Relaxed structures from a DFT study of AlCl2 adsorbed on Al-terminated Al3Ti(110)

They can include metastable forms and reference structures, such as a clean host or a free molecule. Learned potentials proposed many of the starting structures, and made any amorphous part.

A slab (Al67Cl2Ti18), relaxed in rev-vdW-DF2 with the first 48 atoms held:
87
Lattice="10.842 0 0 -2.7105 12.9145 0 0 0 25" pbc="T T F"
Al 1.355 2.152 6
Al 4.066 2.152 6
Al 6.776 2.152 6
Al 9.487 2.152 6
Al -1.355 6.457 6
Al 1.355 6.457 6
Al 4.066 6.457 6
Al 6.776 6.457 6
Al -1.355 10.762 6
Al 1.355 10.762 6
Al 4.066 10.762 6
Al 6.776 10.762 6
Al 0 0 7.355
Ti 2.711 0 7.355
Al 5.421 0 7.355
Ti 8.132 0 7.355
Ti 0 4.305 7.355
Al 2.71 4.305 7.355
Ti 5.421 4.305 7.355
Al 8.132 4.305 7.355
Al 0 8.61 7.355
Ti 2.711 8.61 7.355
Al 5.421 8.61 7.355
Ti 8.131 8.61 7.355
Al 1.355 2.152 8.71
Al 4.066 2.152 8.71
Al 6.776 2.152 8.71
Al 9.487 2.152 8.71
Al -1.355 6.457 8.71
Al 1.355 6.457 8.71
Al 4.066 6.457 8.71
Al 6.776 6.457 8.71
Al -1.355 10.762 8.71
Al 1.355 10.762 8.71
Al 4.066 10.762 8.71
Al 6.776 10.762 8.71
Ti 0 0 10.066
Al 2.711 0 10.066
Ti 5.421 0 10.066
Al 8.132 0 10.066
Al 0 4.305 10.066
Ti 2.71 4.305 10.066
Al 5.421 4.305 10.066
Ti 8.132 4.305 10.066
Ti 0 8.61 10.066
Al 2.711 8.61 10.066
Ti 5.421 8.61 10.066
Al 8.131 8.61 10.066
Al 6.775 2.145 11.404
Al 9.489 2.148 11.396
Al 1.358 2.152 11.408
Al 4.064 2.155 11.394
Al 1.353 6.461 11.398
Al 4.067 6.465 11.4
Al 6.777 6.454 11.397
Al 9.483 6.457 11.408
Al -1.355 10.762 11.408
Al 1.355 10.763 11.408
Al 4.066 10.762 11.413
Al 6.777 10.762 11.409
Ti 2.714 0.002 12.782
Ti 8.141 0.003 12.786
Ti -0.001 4.304 12.78
Ti 5.419 4.304 12.776
Ti 2.701 8.608 12.787
Ti 8.128 8.607 12.783
Al 2.694 4.339 12.92
Al 8.145 4.268 12.922
Al 5.431 0.015 12.993
Al -0.009 8.616 12.965
Al 5.412 8.597 12.993
Al -2.701 12.906 12.963
Al 4.035 2.143 14.015
Al 9.521 2.144 14.042
Al 1.322 6.463 14.046
Al 6.804 6.464 14.02
Al 6.835 2.117 14.119
Al 1.359 2.163 14.061
Al 9.482 6.445 14.062
Al 4.008 6.491 14.103
Al -1.355 10.762 14.064
Al 1.361 10.76 14.061
Al 4.066 10.763 14.068
Al 6.77 10.765 14.061
Al 5.414 4.3 15.357
Cl 6.636 2.929 16.64
Cl 4.22 5.605 16.698

A slab (Al67Cl2Ti18), relaxed in rev-vdW-DF2 with the first 48 atoms held:
87
Lattice="10.842 0 0 -2.7105 12.9145 0 0 0 25" pbc="T T F"
Al 1.355 2.152 6
Al 4.066 2.152 6
Al 6.776 2.152 6
Al 9.487 2.152 6
Al -1.355 6.457 6
Al 1.355 6.457 6
Al 4.066 6.457 6
Al 6.776 6.457 6
Al -1.355 10.762 6
Al 1.355 10.762 6
Al 4.066 10.762 6
Al 6.776 10.762 6
Al 0 0 7.355
Ti 2.711 0 7.355
Al 5.421 0 7.355
Ti 8.132 0 7.355
Ti 0 4.305 7.355
Al 2.71 4.305 7.355
Ti 5.421 4.305 7.355
Al 8.132 4.305 7.355
Al 0 8.61 7.355
Ti 2.711 8.61 7.355
Al 5.421 8.61 7.355
Ti 8.131 8.61 7.355
Al 1.355 2.152 8.71
Al 4.066 2.152 8.71
Al 6.776 2.152 8.71
Al 9.487 2.152 8.71
Al -1.355 6.457 8.71
Al 1.355 6.457 8.71
Al 4.066 6.457 8.71
Al 6.776 6.457 8.71
Al -1.355 10.762 8.71
Al 1.355 10.762 8.71
Al 4.066 10.762 8.71
Al 6.776 10.762 8.71
Ti 0 0 10.066
Al 2.711 0 10.066
Ti 5.421 0 10.066
Al 8.132 0 10.066
Al 0 4.305 10.066
Ti 2.71 4.305 10.066
Al 5.421 4.305 10.066
Ti 8.132 4.305 10.066
Ti 0 8.61 10.066
Al 2.711 8.61 10.066
Ti 5.421 8.61 10.066
Al 8.131 8.61 10.066
Al 1.354 2.152 11.409
Al 4.065 2.151 11.412
Al 6.777 2.152 11.408
Al 9.486 2.154 11.408
Al 4.066 6.449 11.391
Al -1.35 6.458 11.409
Al 1.356 6.46 11.404
Al 6.779 6.454 11.402
Al -1.357 10.765 11.391
Al 1.358 10.768 11.409
Al 4.069 10.759 11.391
Al 6.775 10.763 11.408
Ti 8.128 -0.001 12.78
Ti 0.004 4.309 12.786
Ti 5.429 4.304 12.786
Ti 2.719 8.612 12.784
Ti 8.135 8.611 12.78
Ti -0.01 12.911 12.784
Al -0.008 8.649 12.925
Al 5.443 8.583 12.92
Al 10.832 0.011 12.961
Al 2.718 4.311 12.988
Al 8.139 4.301 12.968
Al 2.699 12.896 12.991
Al 1.335 6.454 14.033
Al -1.393 10.774 14.034
Al 4.103 10.775 14.009
Al 1.361 2.149 14.062
Al 4.064 2.147 14.067
Al 6.771 2.153 14.06
Al 9.487 2.153 14.064
Al 4.123 6.422 14.062
Al -1.349 6.471 14.062
Al 6.805 6.456 14.055
Al 1.295 10.8 14.14
Al 6.775 10.754 14.062
Al 2.749 8.634 15.378
Cl 1.461 10.098 16.558
Cl 3.88 7.489 16.854

A slab (Al67Cl2Ti18), relaxed in rev-vdW-DF2 with the first 48 atoms held:
87
Lattice="10.842 0 0 -2.7105 12.9145 0 0 0 25" pbc="T T F"
Al 1.355 2.152 6
Al 4.066 2.152 6
Al 6.776 2.152 6
Al 9.487 2.152 6
Al -1.355 6.457 6
Al 1.355 6.457 6
Al 4.066 6.457 6
Al 6.776 6.457 6
Al -1.355 10.762 6
Al 1.355 10.762 6
Al 4.066 10.762 6
Al 6.776 10.762 6
Al 0 0 7.355
Ti 2.711 0 7.355
Al 5.421 0 7.355
Ti 8.132 0 7.355
Ti 0 4.305 7.355
Al 2.71 4.305 7.355
Ti 5.421 4.305 7.355
Al 8.132 4.305 7.355
Al 0 8.61 7.355
Ti 2.711 8.61 7.355
Al 5.421 8.61 7.355
Ti 8.131 8.61 7.355
Al 1.355 2.152 8.71
Al 4.066 2.152 8.71
Al 6.776 2.152 8.71
Al 9.487 2.152 8.71
Al -1.355 6.457 8.71
Al 1.355 6.457 8.71
Al 4.066 6.457 8.71
Al 6.776 6.457 8.71
Al -1.355 10.762 8.71
Al 1.355 10.762 8.71
Al 4.066 10.762 8.71
Al 6.776 10.762 8.71
Ti 0 0 10.066
Al 2.711 0 10.066
Ti 5.421 0 10.066
Al 8.132 0 10.066
Al 0 4.305 10.066
Ti 2.71 4.305 10.066
Al 5.421 4.305 10.066
Ti 8.132 4.305 10.066
Ti 0 8.61 10.066
Al 2.711 8.61 10.066
Ti 5.421 8.61 10.066
Al 8.131 8.61 10.066
Al 6.774 2.147 11.409
Al 9.488 2.149 11.392
Al 1.357 2.151 11.408
Al 4.063 2.155 11.392
Al 1.352 6.461 11.402
Al 4.066 6.466 11.392
Al 6.776 6.454 11.403
Al 9.482 6.456 11.409
Al -1.354 10.761 11.408
Al 1.355 10.763 11.408
Al 4.066 10.763 11.412
Al 6.777 10.762 11.409
Ti 2.714 0.001 12.78
Ti 8.142 0.004 12.784
Ti -0.003 4.304 12.78
Ti 5.413 4.303 12.784
Ti 2.702 8.611 12.785
Ti 8.128 8.605 12.786
Al 2.689 4.332 12.92
Al 8.14 4.266 12.925
Al 5.432 0.019 12.992
Al -0.008 8.614 12.967
Al 5.414 8.603 12.989
Al -2.701 12.904 12.961
Al 4.029 2.14 14.011
Al 9.524 2.141 14.035
Al 6.797 6.461 14.032
Al 6.836 2.115 14.138
Al 1.357 2.161 14.062
Al 9.481 6.444 14.062
Al 1.326 6.459 14.054
Al 4.008 6.494 14.064
Al -1.355 10.762 14.064
Al 1.36 10.762 14.06
Al 4.067 10.767 14.067
Al 6.77 10.766 14.062
Al 5.384 4.283 15.376
Cl 6.668 2.834 16.568
Cl 4.244 5.439 16.84

A slab (Al67Cl2Ti18), relaxed in rev-vdW-DF2 with the first 48 atoms held:
87
Lattice="10.842 0 0 -2.7105 12.9145 0 0 0 25" pbc="T T F"
Al 1.355 2.152 6
Al 4.066 2.152 6
Al 6.776 2.152 6
Al 9.487 2.152 6
Al -1.355 6.457 6
Al 1.355 6.457 6
Al 4.066 6.457 6
Al 6.776 6.457 6
Al -1.355 10.762 6
Al 1.355 10.762 6
Al 4.066 10.762 6
Al 6.776 10.762 6
Al 0 0 7.355
Ti 2.711 0 7.355
Al 5.421 0 7.355
Ti 8.132 0 7.355
Ti 0 4.305 7.355
Al 2.71 4.305 7.355
Ti 5.421 4.305 7.355
Al 8.132 4.305 7.355
Al 0 8.61 7.355
Ti 2.711 8.61 7.355
Al 5.421 8.61 7.355
Ti 8.131 8.61 7.355
Al 1.355 2.152 8.71
Al 4.066 2.152 8.71
Al 6.776 2.152 8.71
Al 9.487 2.152 8.71
Al -1.355 6.457 8.71
Al 1.355 6.457 8.71
Al 4.066 6.457 8.71
Al 6.776 6.457 8.71
Al -1.355 10.762 8.71
Al 1.355 10.762 8.71
Al 4.066 10.762 8.71
Al 6.776 10.762 8.71
Ti 0 0 10.066
Al 2.711 0 10.066
Ti 5.421 0 10.066
Al 8.132 0 10.066
Al 0 4.305 10.066
Ti 2.71 4.305 10.066
Al 5.421 4.305 10.066
Ti 8.132 4.305 10.066
Ti 0 8.61 10.066
Al 2.711 8.61 10.066
Ti 5.421 8.61 10.066
Al 8.131 8.61 10.066
Al 1.355 2.154 11.403
Al 4.069 2.155 11.384
Al 6.775 2.155 11.408
Al 9.487 2.153 11.397
Al 1.354 6.457 11.409
Al 4.064 6.457 11.408
Al 6.773 6.456 11.407
Al 9.484 6.459 11.407
Al -1.355 10.76 11.405
Al 1.358 10.76 11.381
Al 4.066 10.759 11.406
Al 6.778 10.761 11.399
Ti 2.722 0.001 12.816
Ti 8.144 -0.001 12.785
Ti -0.012 4.309 12.774
Ti 5.418 4.306 12.781
Ti 2.707 8.607 12.784
Ti 8.119 8.607 12.773
Al 5.456 0.001 12.896
Al 0.005 0 12.992
Al 2.709 4.304 12.967
Al 8.121 4.317 12.962
Al -0.002 8.608 12.972
Al 5.41 8.598 12.958
Al 4.096 2.152 14.007
Al 9.457 2.168 14.039
Al 6.748 10.745 14.041
Al 1.383 10.764 14.005
Al 6.776 2.152 14.062
Al 1.302 2.267 14.113
Al 1.344 6.449 14.066
Al 4.056 6.46 14.064
Al 6.771 6.46 14.062
Al 9.479 6.459 14.062
Al -1.409 10.647 14.112
Al 4.065 10.764 14.059
Al 2.337 0 15.346
Cl 1.632 1.739 16.62
Cl -1.063 11.186 16.632
